Relaxed structures: Pnma NiSi(011) on Pmn21 Cu2HgSiS4(010)

3 cells of NiSi(011) on 2 of Cu2HgSiS4(010), with [01-1] along [001]; the film is strained by −1.1% and −3.6% in the plane and +2.0% along its normal. The learned potential PET-MAD placed the film on the substrate, for up to three pairs of terminations. DFT then relaxed up to 6 Å on each side of the interface, with the rest of the substrate held and the rest of the film rigid, and the same atoms of each slab alone.

The interface (32 Cu, 16 Hg, 60 Ni, 64 S and 76 Si atoms), relaxed in r2SCAN+rVV10:
248
Lattice="6.249 0 0 0 15.1601 0 0 0 51.84" pbc="T T F"
S 5.364 5.898 6.547
S 5.364 13.478 6.547
S 5.369 1.705 6.555
S 5.369 9.285 6.555
S 2.037 0.006 7.186
S 2.037 7.586 7.186
Cu 3.298 1.817 7.32
Cu 3.294 5.772 7.313
Cu 3.298 9.397 7.32
Cu 3.294 13.352 7.313
Si 6.166 0.009 7.557
Si 6.166 7.589 7.557
Hg 6.185 3.809 7.733
Hg 6.185 11.389 7.733
S 2.499 3.794 7.949
S 2.499 11.374 7.949
Hg 3.177 0.004 9.644
Hg 3.177 7.584 9.644
S 5.726 0.001 9.681
S 5.726 7.581 9.681
Si 3.098 3.795 10.007
Si 3.098 11.375 10.007
S 5.227 3.791 10.165
S 5.227 11.371 10.165
Cu 0.001 1.874 10.864
Cu 0.004 5.706 10.861
Cu 0.001 9.454 10.864
Cu 0.004 13.286 10.861
S 2.275 2.069 10.974
S 2.279 5.523 10.973
S 2.275 9.649 10.974
S 2.279 13.103 10.973
S 5.402 1.689 12.999
S 5.402 5.891 12.999
S 5.402 9.269 12.999
S 5.402 13.471 12.999
Cu 3.132 1.909 13.096
Cu 3.132 5.671 13.096
Cu 3.132 9.489 13.096
Cu 3.132 13.251 13.096
S 2.106 0 13.827
S 2.106 7.58 13.827
Si 6.225 0 14.024
Si 6.225 7.58 14.024
Hg 0.042 3.79 14.208
Hg 0.042 11.37 14.208
S 2.578 3.79 14.277
S 2.578 11.37 14.277
S 5.702 0 16.106
S 5.702 7.58 16.106
Hg 3.166 0 16.175
Hg 3.166 7.58 16.175
Si 3.1 3.79 16.359
Si 3.1 11.37 16.359
S 5.23 3.79 16.556
S 5.23 11.37 16.556
Cu 0.008 1.881 17.287
Cu 0.008 5.699 17.287
Cu 0.008 9.461 17.287
Cu 0.008 13.279 17.287
S 2.277 2.101 17.384
S 2.277 5.479 17.384
S 2.277 9.681 17.384
S 2.277 13.059 17.384
S 5.402 1.689 19.419
S 5.402 5.891 19.419
S 5.402 9.269 19.419
S 5.402 13.471 19.419
Cu 3.132 1.909 19.515
Cu 3.132 5.671 19.515
Cu 3.132 9.489 19.515
Cu 3.132 13.251 19.515
S 2.106 0 20.246
S 2.106 7.58 20.246
Si 6.225 0 20.444
Si 6.225 7.58 20.444
Hg 0.042 3.79 20.628
Hg 0.042 11.37 20.628
S 2.578 3.79 20.697
S 2.578 11.37 20.697
S 5.702 0 22.525
S 5.702 7.58 22.525
Hg 3.166 0 22.595
Hg 3.166 7.58 22.595
Si 3.1 3.79 22.778
Si 3.1 11.37 22.778
S 5.23 3.79 22.976
S 5.23 11.37 22.976
Cu 0.008 1.881 23.707
Cu 0.008 5.699 23.707
Cu 0.008 9.461 23.707
Cu 0.008 13.279 23.707
S 2.277 2.101 23.803
S 2.277 5.479 23.803
S 2.277 9.681 23.803
S 2.277 13.059 23.803
S 5.455 1.679 25.849
S 5.388 9.222 25.816
S 5.438 13.489 25.832
Cu 3.202 1.806 25.868
Cu 3.097 5.77 25.943
S 5.378 5.911 25.855
Cu 3.105 9.355 25.948
Cu 3.188 13.284 25.89
S 2.15 15.14 26.679
Hg 0.13 3.847 26.808
Si 0.028 7.586 26.913
S 2.127 7.556 26.921
S 2.553 11.386 26.934
Si 0.021 15.146 26.89
S 2.663 3.709 26.97
Hg 0.014 11.304 26.978
S 5.451 7.668 28.901
S 5.757 0.016 28.963
Si 2.984 11.419 29.011
Hg 3.254 15.121 28.988
Si 2.947 3.655 29.059
S 5.106 11.444 29.282
S 5.039 3.698 29.533
S 1.767 5.332 29.718
S 1.967 9.684 29.711
S 2.176 13.033 30.136
S 2.325 2.043 30.287
Cu 5.724 5.882 30.278
Cu 5.928 9.509 30.273
Cu 6.134 13.187 30.461
Hg 3.335 7.161 30.6
Cu 0.169 1.572 30.767
Si 4.696 4.006 31.816
Si 1.386 4.795 31.912
Si 1.565 9.806 31.932
Si 4.495 9.005 32.028
Si 4.633 14.101 31.974
Si 1.294 14.986 32.063
Ni 2.713 3.045 32.468
Ni 2.658 13.181 32.585
Ni 5.825 10.697 32.652
Ni 5.781 5.668 32.77
Ni 5.706 0.654 32.927
Ni 2.647 8.1 32.9
Ni 0.167 8.214 32.922
Ni 3.238 0.486 32.998
Ni 0.164 3.158 33.002
Ni 3.285 5.528 32.968
Ni 3.294 10.569 33.142
Ni 0.165 13.276 33.051
Si 4.46 2.254 33.762
Si 1.385 6.486 33.791
Si 1.398 11.583 33.751
Si 4.518 12.285 33.767
Si 1.432 1.531 33.859
Si 4.569 7.252 33.855
Si 2.878 3.986 34.659
Si 6.027 9.723 34.705
Si 2.899 14.084 34.697
Si 6.051 4.68 34.775
Si 6.062 14.78 34.829
Si 2.955 9.025 34.872
Ni 4.168 0.601 35.544
Ni 1.042 3.023 35.584
Ni 4.169 5.634 35.554
Ni 1.043 8.073 35.57
Ni 4.184 10.729 35.596
Ni 1.045 13.11 35.58
Ni 1.628 0.499 35.95
Ni 4.706 3.127 35.904
Ni 1.63 5.542 35.914
Ni 1.612 10.616 35.88
Ni 4.72 13.219 35.912
Ni 4.768 8.17 35.979
Si 5.974 1.457 36.748
Si 2.86 2.178 36.753
Si 5.999 6.477 36.751
Si 2.868 7.21 36.758
Si 5.987 11.546 36.752
Si 2.851 12.284 36.756
Si 1.187 3.975 37.658
Si 4.314 4.702 37.658
Si 1.187 9.028 37.658
Si 4.314 9.755 37.658
Si 1.187 14.081 37.658
Si 4.314 14.809 37.658
Ni 2.439 0.593 38.483
Ni 5.56 3.026 38.485
Ni 2.439 5.647 38.483
Ni 5.56 8.079 38.485
Ni 2.439 10.7 38.483
Ni 5.56 13.132 38.485
Ni 6.14 0.503 38.844
Ni 3.019 3.127 38.841
Ni 6.14 5.556 38.844
Ni 3.019 8.18 38.841
Ni 6.14 10.609 38.844
Ni 3.019 13.233 38.841
Si 4.265 1.451 39.669
Si 1.144 2.176 39.667
Si 4.265 6.504 39.669
Si 1.144 7.23 39.667
Si 4.265 11.557 39.669
Si 1.144 12.283 39.667
Si 5.701 3.975 40.558
Si 2.574 4.706 40.558
Si 5.701 9.028 40.558
Si 2.574 9.759 40.558
Si 5.701 14.081 40.558
Si 2.574 14.813 40.558
Ni 0.698 0.595 41.386
Ni 3.821 3.033 41.385
Ni 0.698 5.648 41.386
Ni 3.821 8.086 41.385
Ni 0.698 10.701 41.386
Ni 3.821 13.139 41.385
Ni 4.39 0.487 41.729
Ni 1.267 3.136 41.73
Ni 4.39 5.541 41.729
Ni 1.267 8.19 41.73
Ni 4.39 10.594 41.729
Ni 1.267 13.243 41.73
Si 2.52 1.462 42.565
Si 5.643 2.164 42.559
Si 2.52 6.516 42.565
Si 5.643 7.218 42.559
Si 2.52 11.569 42.565
Si 5.643 12.271 42.559
Si 3.995 3.979 43.52
Si 0.871 4.701 43.519
Si 3.995 9.032 43.52
Si 0.871 9.754 43.519
Si 3.995 14.086 43.52
Si 0.871 14.808 43.519
Ni 5.231 0.636 44.278
Ni 2.106 2.993 44.281
Ni 5.231 5.689 44.278
Ni 2.106 8.047 44.281
Ni 5.231 10.742 44.278
Ni 2.106 13.1 44.281
Ni 2.73 0.516 44.591
Ni 5.857 3.111 44.583
Ni 2.73 5.569 44.591
Ni 5.857 8.164 44.583
Ni 2.73 10.623 44.591
Ni 5.857 13.217 44.583
Si 0.826 1.388 45.345
Si 3.951 2.244 45.341
Si 0.826 6.441 45.345
Si 3.951 7.297 45.341
Si 0.826 11.495 45.345
Si 3.951 12.35 45.341

The strained slab of Pnma NiSi(011) alone (60 Ni and 60 Si atoms), relaxed in r2SCAN+rVV10:
120
Lattice="6.249 0 0 0 15.1601 0 0 0 26.88" pbc="T T F"
Si 4.452 3.897 6.714
Si 1.327 4.76 6.714
Si 4.452 8.951 6.714
Si 1.327 9.813 6.714
Si 4.452 14.004 6.714
Si 1.327 14.866 6.714
Ni 5.673 0.56 7.53
Ni 2.549 3.044 7.53
Ni 5.673 5.614 7.53
Ni 2.549 8.097 7.53
Ni 5.673 10.667 7.53
Ni 2.549 13.15 7.53
Ni 3.179 0.465 7.785
Ni 0.054 3.139 7.786
Ni 3.179 5.518 7.785
Ni 0.054 8.193 7.785
Ni 3.179 10.571 7.785
Ni 0.054 13.246 7.785
Si 1.296 1.437 8.565
Si 4.42 2.167 8.565
Si 1.296 6.49 8.565
Si 4.42 7.22 8.565
Si 1.296 11.544 8.565
Si 4.42 12.274 8.565
Si 2.84 3.995 9.53
Si 5.964 4.662 9.53
Si 2.84 9.049 9.53
Si 5.964 9.715 9.53
Si 2.84 14.102 9.53
Si 5.964 14.769 9.53
Ni 4.096 0.595 10.352
Ni 0.971 3.009 10.353
Ni 4.096 5.649 10.352
Ni 0.971 8.062 10.353
Ni 4.096 10.702 10.352
Ni 0.971 13.115 10.353
Ni 1.534 0.494 10.706
Ni 4.658 3.11 10.705
Ni 1.534 5.547 10.706
Ni 4.658 8.163 10.705
Ni 1.534 10.601 10.706
Ni 4.658 13.217 10.705
Si 5.903 1.438 11.528
Si 2.779 2.166 11.528
Si 5.903 6.491 11.528
Si 2.779 7.22 11.528
Si 5.903 11.545 11.528
Si 2.779 12.273 11.528
Si 1.111 3.965 12.435
Si 4.237 4.692 12.434
Si 1.111 9.018 12.435
Si 4.237 9.746 12.434
Si 1.111 14.072 12.435
Si 4.237 14.799 12.434
Ni 2.363 0.584 13.26
Ni 5.483 3.016 13.262
Ni 2.363 5.637 13.26
Ni 5.483 8.069 13.262
Ni 2.363 10.691 13.26
Ni 5.483 13.123 13.262
Ni 6.064 0.493 13.621
Ni 2.943 3.117 13.617
Ni 6.064 5.547 13.621
Ni 2.943 8.171 13.617
Ni 6.064 10.6 13.621
Ni 2.943 13.224 13.617
Si 4.188 1.441 14.445
Si 1.067 2.167 14.443
Si 4.188 6.495 14.445
Si 1.067 7.22 14.443
Si 4.188 11.548 14.445
Si 1.067 12.274 14.443
Si 5.625 3.965 15.335
Si 2.497 4.697 15.334
Si 5.625 9.019 15.335
Si 2.497 9.75 15.334
Si 5.625 14.072 15.335
Si 2.497 14.803 15.334
Ni 0.621 0.585 16.163
Ni 3.744 3.023 16.161
Ni 0.621 5.639 16.163
Ni 3.744 8.076 16.161
Ni 0.621 10.692 16.163
Ni 3.744 13.13 16.161
Ni 4.314 0.478 16.506
Ni 1.19 3.127 16.506
Ni 4.314 5.531 16.506
Ni 1.19 8.18 16.506
Ni 4.314 10.585 16.506
Ni 1.19 13.233 16.506
Si 2.444 1.453 17.341
Si 5.566 2.155 17.336
Si 2.444 6.506 17.341
Si 5.566 7.208 17.336
Si 2.444 11.56 17.341
Si 5.566 12.261 17.336
Si 3.919 3.97 18.296
Si 0.794 4.691 18.295
Si 3.919 9.023 18.296
Si 0.794 9.745 18.295
Si 3.919 14.076 18.296
Si 0.794 14.798 18.295
Ni 5.155 0.626 19.055
Ni 2.03 2.984 19.057
Ni 5.155 5.68 19.055
Ni 2.03 8.037 19.057
Ni 5.155 10.733 19.055
Ni 2.03 13.091 19.057
Ni 2.654 0.506 19.368
Ni 5.781 3.101 19.36
Ni 2.654 5.56 19.368
Ni 5.781 8.155 19.36
Ni 2.654 10.613 19.368
Ni 5.781 13.208 19.36
Si 0.749 1.379 20.121
Si 3.875 2.234 20.118
Si 0.749 6.432 20.121
Si 3.875 7.288 20.118
Si 0.749 11.485 20.121
Si 3.875 12.341 20.118
